Relaxed surfaces of Ca5Ga6O14 (Cmc21)

Miller indices refer to the conventional cell with roughly a = 11.4 Å, b = 11.2 Å, c = 10.5 Å. A slab's termination, or an adsorbate's site, needn't be the most stable one. Unless it was free, the lattice is the bulk crystal's, which may come from another functional.

A (110) slab (10 Ca, 12 Ga and 28 O atoms), relaxed in r2SCAN with the first 20 atoms held:
50
Lattice="8.0471 0 0 0 10.4724 0 0 0 23.1966" pbc="T T F"
O 6.308 6.521 9.985
Ga 6.315 8.338 9.992
Ca 4.226 5.619 10.203
Ga 2.611 2.724 10.416
O 7 1.713 10.69
O 3.943 1.612 11.081
Ca 7.679 5.145 11.382
O 2.341 9.435 11.506
Ga 5.565 2.392 11.586
O 1.854 3.883 11.592
Ga 2.169 7.628 11.611
O 5.88 9.119 11.605
O 5.393 4.199 11.69
Ca 0.055 10.382 11.814
O 3.791 6.848 12.115
O 0.735 6.949 12.507
Ga 5.124 7.96 12.781
Ca 3.508 0.383 12.993
O 1.426 1.285 13.212
Ga 1.419 3.102 13.204
O 0.343 6.712 7.551
O 4.2 6.209 7.717
Ca 6.538 5.677 7.929
O 2.375 8.964 7.915
Ga 3.815 7.898 8.024
Ca 1.941 5.153 8.08
Ga 0.982 7.978 8.675
O 7.916 4.035 8.786
O 4.977 8.979 8.872
O 3.284 3.832 9.154
Ga 0.01 2.417 9.457
O 1.503 1.444 9.618
Ca 3.203 10.334 9.647
O 7.985 9.037 9.72
O 2.111 6.887 9.842
O 5.623 1.65 13.355
O 7.796 3.801 13.476
Ca 4.531 5.098 13.549
O 6.231 6.68 13.579
Ga 7.725 7.653 13.739
O 4.451 9.068 14.043
O 2.757 3.743 14.325
O 7.866 9.271 14.41
Ga 6.753 2.742 14.521
Ca 5.793 10.389 15.117
Ga 3.919 2.662 15.173
Ca 1.196 0.441 15.268
O 5.36 3.728 15.282
O 3.534 0.973 15.479
O 7.391 1.475 15.645

A (110) slab with OH added as an adsorbate (10 Ca, 12 Ga, 1 H and 29 O atoms, net moment 1 μB), relaxed in r2SCAN with the first 30 atoms held:
52
Lattice="8.0471 0 0 0 10.4724 0 0 0 23.1966" pbc="T T F"
O 0.343 6.712 6.301
O 4.2 6.209 6.467
Ca 6.538 5.677 6.679
O 2.375 8.964 6.665
Ca 1.941 5.153 6.83
Ga 3.815 7.898 6.774
Ga 0.982 7.978 7.425
O 7.916 4.035 7.536
O 4.977 8.979 7.622
O 3.284 3.832 7.904
Ga 0.01 2.417 8.207
O 1.503 1.444 8.368
Ca 3.203 10.334 8.397
O 7.985 9.037 8.47
O 2.111 6.887 8.592
O 6.308 6.521 8.735
Ga 6.315 8.338 8.742
Ca 4.226 5.619 8.953
Ga 2.611 2.724 9.166
O 7 1.713 9.44
O 3.943 1.612 9.831
Ca 7.679 5.145 10.132
Ga 5.565 2.392 10.336
O 1.854 3.883 10.342
O 2.341 9.435 10.256
O 5.393 4.199 10.44
Ga 2.169 7.628 10.361
O 5.88 9.119 10.355
Ca 0.055 10.382 10.564
O 3.791 6.848 10.865
O 0.694 6.967 11.205
Ga 5.024 8.041 11.625
Ca 3.486 0.343 11.658
O 1.422 1.256 11.983
Ga 1.45 3.111 11.976
O 5.535 1.673 12.125
O 7.803 3.745 12.266
Ca 4.66 5.111 12.342
O 6.199 6.817 12.433
O 7.28 9.49 12.498
Ga 7.806 7.678 12.595
O 4.225 9.078 12.847
O 2.813 3.773 13.046
Ga 6.775 2.64 13.277
Ga 3.931 2.634 13.872
Ca 5.613 10.387 13.906
Ca 1.244 0.197 13.966
O 0.838 8.19 14.049
O 5.413 3.638 14.081
O 3.483 0.969 14.24
H 1.574 7.592 14.209
O 7.401 1.282 14.34

A (110) slab (10 Ca, 12 Ga and 28 O atoms), relaxed in r2SCAN with the first 30 atoms held:
50
Lattice="8.0471 0 0 0 10.4724 0 0 0 23.1966" pbc="T T F"
O 0.343 6.712 6.301
O 4.2 6.209 6.467
Ca 6.538 5.677 6.679
O 2.375 8.964 6.665
Ca 1.941 5.153 6.83
Ga 3.815 7.898 6.774
Ga 0.982 7.978 7.425
O 7.916 4.035 7.536
O 4.977 8.979 7.622
O 3.284 3.832 7.904
Ga 0.01 2.417 8.207
O 1.503 1.444 8.368
Ca 3.203 10.334 8.397
O 7.985 9.037 8.47
O 2.111 6.887 8.592
O 6.308 6.521 8.735
Ga 6.315 8.338 8.742
Ca 4.226 5.619 8.953
Ga 2.611 2.724 9.166
O 7 1.713 9.44
O 3.943 1.612 9.831
Ca 7.679 5.145 10.132
Ga 5.565 2.392 10.336
O 1.854 3.883 10.342
O 2.341 9.435 10.256
O 5.393 4.199 10.44
Ga 2.169 7.628 10.361
O 5.88 9.119 10.355
Ca 0.055 10.382 10.564
O 3.791 6.848 10.865
O 0.736 6.907 11.233
Ga 4.959 8.092 11.579
Ca 3.48 0.378 11.694
O 1.397 1.315 11.948
Ga 1.42 3.162 11.977
O 5.629 1.65 12.1
O 7.786 3.839 12.241
Ca 4.574 5.131 12.304
O 6.135 6.814 12.351
Ga 7.672 7.707 12.372
O 4.308 9.146 12.858
O 7.848 9.344 13.005
O 2.755 3.809 13.086
Ga 6.753 2.751 13.27
Ca 5.77 10.445 13.849
Ga 3.899 2.705 13.928
Ca 1.19 0.444 13.982
O 5.362 3.74 14.027
O 3.515 1.02 14.233
O 7.387 1.486 14.398

A (110) slab (10 Ca, 12 Ga and 28 O atoms), relaxed in HSE06+D4 with the first 30 atoms held:
50
Lattice="8.0471 0 0 0 10.4724 0 0 0 23.1966" pbc="T T F"
O 0.343 6.712 6.301
O 4.2 6.209 6.467
Ca 6.538 5.677 6.679
O 2.375 8.964 6.665
Ca 1.941 5.153 6.83
Ga 3.815 7.898 6.774
Ga 0.982 7.978 7.425
O 7.916 4.035 7.536
O 4.977 8.979 7.622
O 3.284 3.832 7.904
Ga 0.01 2.417 8.207
O 1.503 1.444 8.368
Ca 3.203 10.334 8.397
O 7.985 9.037 8.47
O 2.111 6.887 8.592
O 6.308 6.521 8.735
Ga 6.315 8.338 8.742
Ca 4.226 5.619 8.953
Ga 2.611 2.724 9.166
O 7 1.713 9.44
O 3.943 1.612 9.831
Ca 7.679 5.145 10.132
Ga 5.565 2.392 10.336
O 1.854 3.883 10.342
O 2.341 9.435 10.256
O 5.393 4.199 10.44
Ga 2.169 7.628 10.361
O 5.88 9.119 10.355
Ca 0.055 10.382 10.564
O 3.791 6.848 10.865
O 0.729 6.912 11.219
Ga 4.951 8.098 11.57
Ca 3.463 0.383 11.682
O 1.391 1.321 11.926
Ga 1.419 3.165 11.966
O 5.619 1.665 12.092
O 7.79 3.84 12.229
Ca 4.573 5.137 12.29
O 6.125 6.831 12.355
Ga 7.666 7.707 12.354
O 4.303 9.162 12.833
O 7.851 9.346 12.969
O 2.76 3.81 13.06
Ga 6.75 2.762 13.253
Ca 5.779 10.45 13.8
Ca 1.186 0.452 13.95
Ga 3.898 2.707 13.9
O 5.357 3.742 14.002
O 3.497 1.03 14.198
O 7.385 1.486 14.363

A (110) slab with OH added as an adsorbate (10 Ca, 12 Ga, 1 H and 29 O atoms, net moment 1 μB), relaxed in HSE06+D4 with the first 30 atoms held:
52
Lattice="8.0471 0 0 0 10.4724 0 0 0 23.1966" pbc="T T F"
O 0.343 6.712 6.301
O 4.2 6.209 6.467
Ca 6.538 5.677 6.679
O 2.375 8.964 6.665
Ca 1.941 5.153 6.83
Ga 3.815 7.898 6.774
Ga 0.982 7.978 7.425
O 7.916 4.035 7.536
O 4.977 8.979 7.622
O 3.284 3.832 7.904
Ga 0.01 2.417 8.207
O 1.503 1.444 8.368
Ca 3.203 10.334 8.397
O 7.985 9.037 8.47
O 2.111 6.887 8.592
O 6.308 6.521 8.735
Ga 6.315 8.338 8.742
Ca 4.226 5.619 8.953
Ga 2.611 2.724 9.166
O 7 1.713 9.44
O 3.943 1.612 9.831
Ca 7.679 5.145 10.132
Ga 5.565 2.392 10.336
O 1.854 3.883 10.342
O 2.341 9.435 10.256
O 5.393 4.199 10.44
Ga 2.169 7.628 10.361
O 5.88 9.119 10.355
Ca 0.055 10.382 10.564
O 3.791 6.848 10.865
O 0.7 6.944 11.191
Ca 3.467 0.336 11.647
Ga 5.009 8.049 11.624
O 1.413 1.253 11.981
Ga 1.448 3.109 11.962
O 5.487 1.706 12.138
O 7.802 3.734 12.244
Ca 4.641 5.114 12.32
O 6.179 6.808 12.424
O 7.186 9.436 12.383
Ga 7.788 7.638 12.551
O 4.211 9.086 12.839
O 2.815 3.764 13.019
Ga 6.775 2.655 13.277
Ga 3.964 2.64 13.812
O 0.827 8.3 13.938
Ca 5.584 10.412 13.896
Ca 1.257 0.309 14.006
H 1.644 7.8 14.018
O 5.417 3.672 14.053
O 3.491 0.997 14.245
O 7.377 1.282 14.311
